Relaxed structures: P63mc CdS(11-20) on I4/mmm Ba2HfS4(001)

1 cell of CdS(11-20) on 2 of Ba2HfS4(001), with [1-100] along [1-10]; the film is strained by +3.0% and −3.1% in the plane and +0.4% along its normal. The learned potential PET-MAD placed the film on the substrate, for up to three pairs of terminations. DFT then relaxed up to 6 Å on each side of the interface, with the rest of the substrate held and the rest of the film rigid, and the same atoms of each slab alone.

The interface (12 Ba, 18 Cd, 6 Hf and 42 S atoms), relaxed in r2SCAN+rVV10:
78
Lattice="4.9221 4.9221 0 -4.9221 4.9221 0 0 0 53.76" pbc="T T F"
S -0.003 4.919 6.865
S 4.919 4.919 6.865
Ba -2.458 2.459 7.284
Ba -2.458 7.381 7.284
S 0.004 2.459 9.425
Hf -4.921 4.92 9.384
S -2.46 4.919 9.424
Hf 0.001 4.92 9.384
S 2.462 4.919 9.424
S 0.004 7.381 9.425
Ba -2.461 2.461 11.659
Ba 2.461 2.461 11.659
S 0 0 11.977
S 0 4.922 11.977
S -2.461 2.461 14.733
S 2.461 2.461 14.733
Ba 0 0 15.051
Ba 0 4.922 15.051
Hf -2.461 2.461 17.289
S 0 2.461 17.289
Hf 2.461 2.461 17.289
S -2.461 4.922 17.289
S 2.461 4.922 17.289
S 0 7.383 17.289
Ba 0 0 19.527
Ba 0 4.922 19.527
S -2.461 2.461 19.846
S 2.461 2.461 19.846
S 0 0 22.601
S 0 4.922 22.601
Ba -2.461 2.461 22.92
Ba 2.461 2.461 22.92
S -0.02 2.464 25.099
S -2.464 4.942 25.099
Hf -0.004 0.004 25.159
Hf -0.005 4.926 25.159
S 2.46 4.929 25.184
S -0.007 7.384 25.184
Ba 2.39 2.429 27.356
Ba -2.429 2.533 27.355
S -0.044 4.777 27.719
S -4.777 4.968 27.719
Cd 4.158 4.793 30.189
Cd 0.131 5.689 30.188
S 2.455 6.66 30.241
S -1.736 7.392 30.242
S -0.035 4.182 32.21
S -4.179 4.96 32.211
Cd 1.739 2.365 32.288
Cd -2.361 3.187 32.287
Cd 4.221 4.819 34.299
Cd 0.104 5.626 34.299
S 2.429 6.632 34.332
S -1.709 7.418 34.334
Cd 1.742 2.366 36.388
Cd -2.371 3.176 36.387
S -0.042 4.191 36.388
S -4.187 4.965 36.388
Cd 4.203 4.827 38.471
Cd 0.09 5.637 38.469
S 2.419 6.652 38.47
S -1.726 7.426 38.47
Cd 1.742 2.366 40.553
Cd -2.371 3.176 40.552
S -0.042 4.191 40.553
S -4.187 4.965 40.553
Cd 4.173 4.833 42.59
Cd 0.093 5.675 42.587
S 2.419 6.69 42.658
S -1.763 7.43 42.655
S -0.027 4.25 44.691
S -4.243 4.959 44.691
Cd 1.72 2.346 44.783
Cd -2.337 3.215 44.78
Cd 3.666 4.81 46.308
Cd 0.122 6.185 46.301
S 2.417 6.817 46.909
S -1.885 7.433 46.916

The strained slab of P63mc CdS(11-20) alone (18 Cd and 18 S atoms), relaxed in r2SCAN+rVV10:
36
Lattice="4.9221 4.9221 0 -4.9221 4.9221 0 0 0 30.24" pbc="T T F"
S 2.416 6.821 6.677
S -1.889 7.433 6.676
Cd 3.663 4.809 7.281
Cd 0.12 6.188 7.288
Cd 1.716 2.346 8.806
Cd -2.341 3.216 8.808
S -0.031 4.251 8.898
S -4.247 4.959 8.898
S 2.415 6.691 10.932
S -1.767 7.432 10.936
Cd 4.169 4.834 10.999
Cd 0.089 5.677 11.001
Cd 1.737 2.369 13.036
Cd -2.376 3.179 13.035
S -0.047 4.194 13.036
S -4.192 4.968 13.036
Cd 4.198 4.83 15.118
Cd 0.085 5.64 15.117
S 2.414 6.655 15.118
S -1.731 7.429 15.118
Cd 1.737 2.369 17.201
Cd -2.376 3.179 17.2
S -0.047 4.194 17.2
S -4.192 4.968 17.2
Cd 4.168 4.836 19.238
Cd 0.089 5.678 19.235
S 2.415 6.693 19.306
S -1.768 7.433 19.303
S -0.031 4.253 21.339
S -4.248 4.962 21.339
Cd 1.716 2.348 21.431
Cd -2.342 3.218 21.428
Cd 0.118 6.188 22.949
Cd 3.662 4.813 22.956
S 2.412 6.82 23.557
S -1.89 7.435 23.564
